Relaxed structures: Fm-3m GeTe(111) on F-43m AlSb(111)A

4 cells of GeTe(111) on 4 of AlSb(111)A, with [10-1] along [10-1]; the film is strained by +3.7% and +3.7% in the plane and −3.0% along its normal. The learned potential PET-MAD placed the film on the substrate, for up to three pairs of terminations. DFT then relaxed up to 6 Å on each side of the interface, with the rest of the substrate held and the rest of the film rigid, and the same atoms of each slab alone.

The interface (28 Al, 28 Ge, 28 Sb and 28 Te atoms), relaxed in r2SCAN+rVV10:
112
Lattice="8.7189 0 0 -4.3594 7.5508 0 0 0 60.48" pbc="T T F"
Al 0.002 5.039 6.578
Sb 4.36 2.517 7.314
Sb 0.002 2.628 7.689
Sb -2.088 6.24 7.691
Sb 2.092 6.245 7.688
Al 0.003 0.008 8.246
Al 4.361 0.185 8.569
Al 2.34 3.688 8.564
Al 6.38 3.685 8.564
Sb 0.001 0 11.021
Sb 4.36 0.008 11.218
Sb 2.188 3.77 11.214
Sb 6.532 3.77 11.214
Al 2.18 1.258 12.04
Al 6.539 1.258 12.04
Al 0 5.034 12.04
Al 4.359 5.034 12.04
Sb 2.18 1.258 14.71
Sb 6.539 1.258 14.71
Sb 0 5.034 14.71
Sb 4.359 5.034 14.71
Al 0 2.517 15.6
Al 4.359 2.517 15.6
Al -2.18 6.292 15.6
Al 2.18 6.292 15.6
Sb 0 2.517 18.27
Sb 4.359 2.517 18.27
Sb -2.18 6.292 18.27
Sb 2.18 6.292 18.27
Al 0 0 19.159
Al 4.359 0 19.159
Al -2.18 3.775 19.159
Al 2.18 3.775 19.159
Sb 0 0 21.829
Sb 4.359 0 21.829
Sb -2.18 3.775 21.829
Sb 2.18 3.775 21.829
Al 2.18 1.258 22.719
Al 6.539 1.258 22.719
Al 0 5.034 22.719
Al 4.359 5.034 22.719
Sb 2.162 1.276 25.382
Sb 6.515 1.26 25.385
Sb -0.014 5.031 25.416
Sb 4.359 5.043 25.373
Al -0.028 2.498 26.294
Al 4.339 2.534 26.263
Al -2.199 6.32 26.277
Al 2.184 6.297 26.266
Sb 4.352 2.408 28.929
Sb 2.369 6.283 28.929
Sb -2.465 6.369 28.932
Sb -0.049 2.589 28.978
Al -0.022 7.261 29.547
Al 2.206 3.782 29.84
Al 6.457 3.88 29.804
Ge 7.044 0.918 30.599
Ge 1.849 0.919 30.8
Te -0.108 7.447 32.277
Te 6.531 3.647 32.441
Te 4.353 7.374 32.436
Te 2.112 3.653 32.475
Ge 4.343 2.388 33.831
Ge -2.003 6.039 33.986
Ge 0.014 2.138 34.065
Ge 2.175 6.016 34.182
Te 6.528 1.117 35.739
Te 4.296 4.931 35.722
Te -0.013 4.969 35.708
Te 2.126 1.116 35.755
Ge 2.179 3.603 37.381
Ge 6.539 3.603 37.381
Ge -0.001 7.379 37.381
Ge 4.359 7.379 37.381
Te 0 2.345 39.045
Te 4.359 2.345 39.045
Te -2.18 6.12 39.045
Te 2.179 6.12 39.045
Ge 2.179 1.086 40.709
Ge 6.539 1.086 40.709
Ge 0 4.862 40.709
Ge 4.359 4.862 40.709
Te 2.179 3.603 42.373
Te 6.539 3.603 42.373
Te -0.001 7.379 42.373
Te 4.359 7.379 42.373
Ge 0 2.345 44.038
Ge 4.359 2.345 44.038
Ge -2.18 6.12 44.038
Ge 2.179 6.12 44.038
Te 2.179 1.086 45.702
Te 6.539 1.086 45.702
Te 0 4.862 45.702
Te 4.359 4.862 45.702
Ge 2.179 3.603 47.366
Ge 6.539 3.603 47.366
Ge -0.001 7.379 47.366
Ge 4.359 7.379 47.366
Te -2.176 6.231 49.012
Te 2.183 6.231 49.012
Te 0.007 2.298 49.106
Te 4.366 2.298 49.106
Ge 2.159 0.998 50.537
Ge 6.519 0.998 50.537
Ge 0.01 4.83 51.035
Ge 4.369 4.83 51.035
Te 2.189 3.746 52.531
Te 6.548 3.746 52.531
Te 0.02 7.334 52.556
Te 4.38 7.334 52.556
Ge -2.172 6.115 53.901
Ge 2.187 6.115 53.901

The strained slab of Fm-3m GeTe(111) alone (28 Ge and 28 Te atoms), relaxed in r2SCAN+rVV10:
56
Lattice="8.7189 0 0 -4.3594 7.5508 0 0 0 38.4" pbc="T T F"
Ge 2.148 1.108 7.834
Ge 6.507 1.108 7.834
Te 2.149 3.456 9.137
Te 6.508 3.456 9.137
Te -0.077 7.403 9.138
Te 4.282 7.403 9.138
Ge -0.015 2.357 10.638
Ge 4.344 2.357 10.638
Ge -2.082 6.218 11.092
Ge 2.278 6.218 11.092
Te -0.037 4.855 12.54
Te 4.322 4.855 12.541
Te 2.156 1.011 12.552
Te 6.516 1.011 12.552
Ge 2.173 3.597 14.201
Ge 6.532 3.597 14.201
Ge -0.007 7.372 14.201
Ge 4.353 7.372 14.201
Te -0.007 2.339 15.866
Te 4.353 2.339 15.866
Te -2.187 6.114 15.866
Te 2.173 6.114 15.866
Ge 2.173 1.08 17.53
Ge 6.532 1.08 17.53
Ge -0.007 4.856 17.53
Ge 4.353 4.856 17.53
Te 2.173 3.597 19.194
Te 6.532 3.597 19.194
Te -0.007 7.372 19.194
Te 4.353 7.372 19.194
Ge -0.007 2.339 20.858
Ge 4.353 2.339 20.858
Ge -2.187 6.114 20.858
Ge 2.173 6.114 20.858
Te 2.173 1.08 22.523
Te 6.532 1.08 22.523
Te -0.007 4.856 22.523
Te 4.353 4.856 22.523
Ge 2.173 3.597 24.187
Ge 6.532 3.597 24.187
Ge -0.007 7.372 24.187
Ge 4.353 7.372 24.187
Te -2.183 6.225 25.833
Te 2.177 6.225 25.833
Te 0 2.292 25.927
Te 4.36 2.292 25.927
Ge 2.153 0.991 27.358
Ge 6.513 0.991 27.358
Ge 0.003 4.824 27.856
Ge 4.363 4.824 27.856
Te 2.183 3.74 29.352
Te 6.542 3.74 29.352
Te 0.014 7.328 29.377
Te 4.373 7.328 29.377
Ge -2.178 6.109 30.722
Ge 2.181 6.109 30.722

The interface (28 Al, 28 Ge, 28 Sb and 28 Te atoms), relaxed in r2SCAN+rVV10:
112
Lattice="8.7189 0 0 -4.3594 7.5508 0 0 0 61.44" pbc="T T F"
Sb 4.359 2.458 6.568
Sb -2.126 6.327 6.573
Sb 2.126 6.329 6.575
Al 4.357 0.007 7.736
Al 2.756 4.11 7.807
Al 5.966 4.109 7.809
Al 4.362 6.901 7.809
Sb 0.003 0.021 10.398
Sb 4.361 0.006 10.415
Sb -2.167 3.775 10.398
Sb 2.175 3.778 10.398
Al 2.193 1.262 11.285
Al 6.529 1.259 11.285
Al 4.364 5.043 11.295
Al 0.002 5.053 11.284
Sb 2.18 1.258 13.964
Sb 6.539 1.258 13.964
Sb 0 5.034 13.964
Sb 4.359 5.034 13.964
Al 0 2.517 14.854
Al 4.359 2.517 14.854
Al -2.18 6.292 14.854
Al 2.18 6.292 14.854
Sb 0 2.517 17.523
Sb 4.359 2.517 17.523
Sb -2.18 6.292 17.523
Sb 2.18 6.292 17.523
Al 0 0 18.413
Al 4.359 0 18.413
Al -2.18 3.775 18.413
Al 2.18 3.775 18.413
Sb 0 0 21.083
Sb 4.359 0 21.083
Sb -2.18 3.775 21.083
Sb 2.18 3.775 21.083
Al 2.18 1.258 21.973
Al 6.539 1.258 21.973
Al 0 5.034 21.973
Al 4.359 5.034 21.973
Sb 2.18 1.258 24.642
Sb 6.539 1.258 24.642
Sb 0 5.034 24.642
Sb 4.359 5.034 24.642
Al 0.003 2.515 25.422
Al 4.354 2.537 25.545
Al 2.182 6.288 25.501
Al -2.203 6.31 25.622
Sb -0.008 2.614 28.038
Sb 2.021 6.414 28.145
Sb 4.325 2.714 28.213
Sb -2.288 6.497 28.36
Al -2.141 3.911 28.992
Al 8.472 0.186 29.094
Al 2.093 3.928 29.073
Al 4.292 0.244 29.171
Ge -1.172 3.431 31.262
Ge 0.716 7.111 31.441
Sb 1.464 3.054 31.55
Te 7.516 0.716 31.63
Te -2.307 4.739 33.271
Te 4.043 0.994 33.476
Te 1.962 4.986 33.518
Ge 6.084 2.39 34.84
Ge -0.33 6.071 34.923
Ge 1.953 2.743 35.083
Ge 4.223 6.181 35.381
Te 4.214 3.605 36.632
Te -2.398 7.272 36.847
Te 2.126 7.304 36.806
Te -0.101 3.557 36.869
Ge -0.167 1.087 38.46
Ge 4.193 1.087 38.46
Ge -2.347 4.863 38.46
Ge 2.013 4.863 38.46
Te 2.013 2.346 40.125
Te 6.372 2.346 40.125
Te -0.167 6.121 40.125
Te 4.193 6.121 40.125
Ge -0.167 3.604 41.789
Ge 4.193 3.604 41.789
Ge -2.346 7.38 41.789
Ge 2.013 7.38 41.789
Te -0.167 1.087 43.453
Te 4.193 1.087 43.453
Te -2.347 4.863 43.453
Te 2.013 4.863 43.453
Ge 2.013 2.346 45.117
Ge 6.372 2.346 45.117
Ge -0.167 6.121 45.117
Ge 4.193 6.121 45.117
Te -0.167 3.604 46.782
Te 4.193 3.604 46.782
Te -2.346 7.38 46.782
Te 2.013 7.38 46.782
Ge -0.167 1.087 48.446
Ge 4.193 1.087 48.446
Ge -2.347 4.863 48.446
Ge 2.013 4.863 48.446
Te 1.919 2.405 50.092
Te 4.098 6.18 50.092
Te 6.417 2.328 50.186
Te -0.122 6.104 50.186
Ge -0.1 3.543 51.617
Ge 2.08 7.318 51.617
Ge 4.225 3.597 52.115
Ge -2.314 7.373 52.115
Te -0.117 1.083 53.636
Te 4.074 1.167 53.611
Te -2.465 4.942 53.611
Te 2.062 4.858 53.636
Ge 2.021 2.35 54.98
Ge 4.201 6.126 54.98
